Relaxed point defects in Sr8O7 (Fm-3m)

Each is one defect in a periodic cell, named by the atoms that it adds and removes. Nearby atoms may have rearranged, and its site needn't be the most stable one. Unless it was free, the lattice is the bulk crystal's, which may come from another functional.

One Sr vacancy (O28Sr31), relaxed in r2SCAN:
59
Lattice="0 10.427 0 -10.427 0 0 0 0 10.427" pbc="T T T"
O -4.987 0.001 0.001
Sr -2.626 0.001 0.001
Sr -5.327 2.456 0.001
O -2.561 2.608 0.001
Sr -10.352 2.663 0.001
O -7.83 2.807 0.001
Sr -7.87 5.214 0.001
Sr -2.548 5.215 0.001
O -0.023 5.214 0.001
O -7.83 7.621 0.002
Sr -10.351 7.766 0.001
O -2.561 7.821 0.001
Sr -5.328 7.973 0.001
Sr -5.327 0.001 2.456
O -2.561 0.001 2.608
O -10.422 2.581 2.581
Sr -7.827 2.551 2.551
O -5.229 2.598 2.598
Sr -2.617 2.587 2.587
Sr -10.412 5.215 2.554
O -7.815 5.215 2.626
O -2.625 5.215 2.6
O -10.421 7.849 2.58
O -5.229 7.831 2.598
Sr -2.617 7.842 2.586
Sr -7.827 7.878 2.55
Sr -10.352 0.001 2.663
Sr -5.239 5.215 2.665
O -7.83 0.001 2.807
Sr -7.87 0.001 5.214
Sr -2.548 0.001 5.215
O -0.023 0.001 5.214
Sr -10.412 2.554 5.215
O -7.815 2.626 5.215
O -2.625 2.6 5.215
Sr -5.239 2.665 5.215
Sr -7.788 5.214 5.214
O -5.208 5.215 5.215
Sr -2.654 5.214 5.214
O -7.814 7.804 5.215
Sr -5.239 7.764 5.214
O -2.624 7.829 5.215
Sr -10.411 7.875 5.214
O -7.83 0.002 7.621
Sr -10.351 0.001 7.766
O -2.561 0.001 7.821
O -10.421 2.58 7.849
O -5.229 2.598 7.831
Sr -2.617 2.586 7.842
O -7.814 5.215 7.804
Sr -5.239 5.214 7.764
O -2.624 5.215 7.829
O -10.421 7.849 7.849
O -5.23 7.832 7.832
Sr -2.617 7.842 7.842
Sr -7.827 2.55 7.878
Sr -10.411 5.214 7.875
Sr -7.827 7.877 7.877
Sr -5.328 0.001 7.973
